Relaxed structures from a DFT study of the aqueous equilibrium [In(H2O)6]³⁺ + H2P2O7²⁻ ⇌ [In(H2P2O7)(H2O)5]⁺ + H2O; ligand, in any protonation state: pyrophosphate

They can include metastable forms and fragments. Learned potentials proposed many of the starting structures.

A dissolved species (12 H, 1 In, 12 O and 2 P atoms, charge +1, singlet), relaxed in B3LYP-D4 in a continuum of water:
27
pbc="F F F"
In 0.677 -0.873 0.587
O -1.123 -1.114 -0.465
P -1.899 -0.566 -1.655
O -2.987 -1.422 -2.164
O -0.893 -0.174 -2.823
O -2.513 0.86 -1.191
P -1.71 2.191 -0.731
O -2.728 3.269 -1.309
O -1.639 2.259 0.761
O -0.408 2.198 -1.492
O 1.552 0.777 -0.554
O 0.12 -2.614 1.846
O 1.609 -2.352 -0.778
O -0.282 0.445 2.04
O 2.602 -0.904 1.713
H 3.086 -0.059 1.714
H 0.339 0.88 2.649
H -0.028 -2.414 2.788
H 2.579 -2.29 -0.84
H 0.838 1.406 -0.9
H -0.431 0.676 -2.63
H -2.682 4.14 -0.877
H -0.806 1.182 1.579
H 1.276 -2.295 -1.691
H 2.182 1.317 -0.048
H 0.748 -3.357 1.823
H 2.519 -1.166 2.647

A dissolved species (10 H, 1 In, 11 O and 2 P atoms, charge +1, singlet), relaxed in B3LYP-D4 in a continuum of water:
24
pbc="F F F"
In -0.095 0.448 -0.898
O 1.594 -0.206 0.276
P 1.558 -0.131 1.801
O 1.305 1.229 2.35
O 2.828 -0.848 2.409
O 0.43 -1.181 2.284
P -0.885 -1.614 1.431
O -0.596 -2.805 0.593
O -1.921 -1.989 2.557
O -1.332 -0.362 0.685
O -0.077 -1.572 -1.825
O 1.154 1.17 -2.55
O -1.898 1.185 -1.919
O 0.139 2.38 0.157
H 3.609 -0.276 2.513
H -2.198 -1.262 3.144
H -0.748 -1.706 -2.516
H -0.279 -2.226 -1.104
H 1.068 2.12 -2.748
H 1.035 0.702 -3.396
H -1.831 1.238 -2.889
H -2.705 0.672 -1.728
H -0.693 2.856 0.323
H 0.536 2.179 1.048

A dissolved species (12 H, 1 In, 12 O and 2 P atoms, charge +1, singlet), relaxed in B3LYP-D4 in a continuum of water:
27
pbc="F F F"
In 0.703 -0.857 0.521
O -1.089 -1.095 -0.542
P -1.896 -0.507 -1.691
O -2.995 -1.349 -2.2
O -0.922 -0.072 -2.871
O -2.501 0.901 -1.163
P -1.7 2.236 -0.711
O -2.734 3.308 -1.272
O -1.608 2.297 0.78
O -0.409 2.256 -1.49
O 1.561 0.806 -0.61
O 0.144 -2.599 1.783
O 1.693 -2.263 -0.878
O -0.254 0.44 1.999
O 2.623 -0.875 1.657
H 3.121 -0.039 1.635
H 0.37 0.855 2.618
H -0.223 -2.361 2.653
H 1.11 -2.946 -1.253
H 0.846 1.444 -0.932
H -0.458 0.774 -2.662
H -2.665 4.188 -0.863
H -0.777 1.192 1.561
H 2.468 -2.732 -0.522
H 2.203 1.335 -0.107
H 0.862 -3.233 1.959
H 2.527 -1.103 2.599

A dissolved species (10 H, 1 In, 11 O and 2 P atoms, charge +1, singlet), relaxed in B3LYP-D4 in a continuum of water:
24
pbc="F F F"
In 0.384 -0.258 -0.837
O 0.497 3.605 1.471
P 0.395 2.138 1.573
O 1.024 1.285 0.483
O 0.979 1.676 2.979
O -1.178 1.734 1.65
P -1.879 0.325 1.316
O -1.63 0.05 -0.166
O -1.4 -0.746 2.235
O -3.38 0.76 1.537
O 0.214 1.202 -2.481
O 2.461 -0.693 -1.441
O 0.668 -1.741 0.803
O -0.338 -1.757 -2.294
H 0.738 2.013 -2.357
H 2.884 -1.41 -0.936
H 0.57 -2.668 0.526
H -1.222 -2.112 -2.091
H -4.017 0.027 1.604
H 2.584 -0.914 -2.382
H 1.018 0.711 3.112
H -0.052 -1.565 1.47
H 0.436 0.867 -3.367
H 0.245 -2.53 -2.404

A dissolved species with 12 outer waters (34 H, 1 In, 23 O and 2 P atoms, charge +1, singlet), relaxed in B3LYP-D4 in a continuum of water:
60
pbc="F F F"
In -0.947 -0.625 -1.13
O 0.464 -1.666 0.129
P 0.657 -1.304 1.6
O 0.943 0.162 1.815
O 1.665 -2.251 2.289
O -0.717 -1.679 2.362
P -2.217 -1.559 1.744
O -2.622 -2.885 1.185
O -3.084 -1.144 2.953
O -2.143 -0.438 0.697
O -2.097 -2.517 -1.451
O 0.207 -1.182 -2.902
O -2.217 0.552 -2.443
O 0.203 1.194 -0.592
H 2.702 -2.008 2.159
H -2.885 -0.196 3.393
H -2.875 -2.409 -2.023
H -2.435 -2.816 -0.564
H 0.102 -0.467 -3.578
H 1.192 -1.233 -2.737
H -1.64 0.962 -3.135
H -2.725 1.296 -2.002
H -0.254 2.089 -0.685
H 0.521 1.078 0.339
O -0.723 -4.929 1.201
H -1.212 -5.748 1.038
H -1.41 -4.228 1.209
O 3.513 1.03 2.243
H 3.791 1.58 1.495
H 2.571 0.803 2.06
O 0.048 1.233 4.178
H 0.388 2.139 4.24
H 0.403 0.881 3.326
O 2.856 -0.999 -2.562
H 2.777 -0.013 -2.582
H 3.288 -1.237 -3.398
O 4.052 -1.644 1.972
H 4.022 -0.658 2.067
H 4.245 -1.809 1.01
O 4.485 -2.171 -0.641
H 3.909 -1.705 -1.292
H 5.392 -1.992 -0.933
O -0.874 3.55 -0.989
H -1.809 3.393 -1.247
H -0.45 3.937 -1.77
O -2.639 1.113 3.923
H -1.656 1.178 4.069
H -2.796 1.661 3.12
O 2.069 1.614 -2.588
H 2.616 2.404 -2.457
H 1.512 1.533 -1.78
O -0.191 1.196 -4.16
H 0.633 1.553 -3.755
H -0.177 1.451 -5.094
O -3.442 2.573 -1.262
H -3.429 2.454 -0.28
H -4.327 2.881 -1.506
O -2.779 2.132 1.333
H -2.481 1.217 1.106
H -1.975 2.673 1.286

A dissolved species with 12 outer waters (36 H, 1 In, 24 O and 2 P atoms, charge +1, singlet), relaxed in B3LYP-D4 in a continuum of water:
63
pbc="F F F"
In 0.624 -1.078 -0.27
O -1.042 -1.032 -1.56
P -2.413 -0.807 -2.141
O -3.484 -1.747 -1.705
O -2.326 -0.786 -3.712
O -2.875 0.698 -1.77
P -2.08 1.954 -1.15
O -3.092 3.103 -1.514
O -1.978 1.782 0.341
O -0.77 2.123 -1.889
O 1.403 0.685 -1.308
O -0.13 -2.813 0.88
O 1.477 -2.483 -1.739
O -0.253 0.112 1.331
O 2.537 -1.145 0.878
H 2.884 -0.218 0.983
H 0.363 0.738 1.803
H 0.431 -2.94 1.685
H 0.972 -3.333 -1.668
H 0.626 1.278 -1.513
H -1.662 -0.102 -4.067
H -2.978 3.938 -0.944
H -0.967 0.715 0.958
H 2.429 -2.693 -1.523
H 2.014 1.172 -0.699
H -0.093 -3.633 0.317
H 2.362 -1.543 1.768
O 0.872 4.17 -0.917
H 0.316 3.479 -1.343
H 1.745 3.759 -0.823
O -0.661 1.094 -4.427
H 0.237 0.761 -4.578
H -0.624 1.559 -3.555
O 3.037 1.477 0.709
H 2.453 1.836 1.429
H 3.87 1.97 0.739
O 1.176 2.065 2.512
H 0.588 2.823 2.288
H 1.306 2.071 3.491
O 1.542 2.065 5.231
H 0.942 1.454 5.686
H 2.43 1.778 5.497
O -2.999 -2.333 1.069
H -3.22 -2.141 0.135
H -2.034 -2.479 1.06
O -0.137 -4.581 -1.107
H 0.127 -5.513 -1.105
H -1.081 -4.553 -1.427
O -2.693 5.213 -0.021
H -3.453 5.439 0.538
H -1.99 4.915 0.601
O -2.707 -4.405 -1.919
H -3.022 -3.474 -1.833
H -3.287 -4.92 -1.337
O -0.601 3.932 1.416
H 0 4.097 0.65
H -1.112 3.139 1.13
O 1.615 -2.601 2.973
H 1.234 -2.178 3.76
H 2.152 -3.335 3.311
O 4.005 -2.728 -0.913
H 3.725 -2.209 -0.129
H 4.27 -3.593 -0.565

A dissolved species with 12 outer waters (38 H, 1 In, 25 O and 2 P atoms, charge +1, singlet), relaxed in B3LYP-D4 in a continuum of water:
66
pbc="F F F"
In 0.039 0.196 -0.421
O 1.552 0.872 0.984
P 1.703 1.687 2.252
O 2.043 3.126 2.108
O 2.739 0.999 3.214
O 0.294 1.564 3.065
P -0.946 0.594 2.746
O -2.042 1.208 3.673
O -1.319 0.783 1.283
O -0.591 -0.826 3.101
O 0.763 0.349 -2.559
O -1.835 -0.08 -1.585
O 1.862 -1.217 -0.701
O -0.59 -1.843 0.486
O -1.798 -2.337 -2.957
O -0.343 2.398 -0.851
H 2.502 0.05 3.473
H -2.959 0.74 3.572
H 1.585 0.919 -2.542
H 0.122 0.899 -3.066
H -2.641 -0.051 -1.027
H -1.862 -0.935 -2.112
H 1.583 -1.955 -1.283
H 2.127 -1.674 0.151
H -0.446 -1.748 1.455
H -1.569 -2.009 0.403
H -1.009 -2.8 -2.585
H -1.587 -2.177 -3.889
H 0.474 2.948 -0.721
H -0.584 2.523 -1.799
O 2.874 2.007 -2.423
H 2.65 2.625 -1.69
H 3.536 1.369 -2.06
O 1.955 3.777 -0.501
H 2.063 3.644 0.477
H 1.968 4.733 -0.654
O -3.825 0.327 0.422
H -2.977 0.679 0.789
H -4.343 1.088 0.122
O -4.238 -0.061 3.293
H -4.351 0.067 2.328
H -3.875 -0.982 3.362
O -3.231 -2.378 0.466
H -3.581 -2.961 -0.225
H -3.674 -1.511 0.346
O 2.703 -2.573 1.422
H 2.434 -2.224 2.306
H 2.321 -3.463 1.377
O -0.685 2.429 -3.587
H -1.452 2.548 -4.165
H 0.089 2.851 -4.04
O 1.69 3.376 -4.525
H 1.951 3.073 -5.408
H 2.246 2.86 -3.899
O 1.913 -1.42 3.765
H 2.037 -1.788 4.653
H 0.937 -1.273 3.639
O 0.357 -3.382 -1.626
H 0.032 -3.14 -0.733
H 0.575 -4.325 -1.59
O 4.31 -0.019 -1.302
H 3.476 -0.514 -1.131
H 4.818 -0.576 -1.91
O -2.89 -2.46 3.258
H -3.049 -2.618 2.303
H -2.032 -1.984 3.272
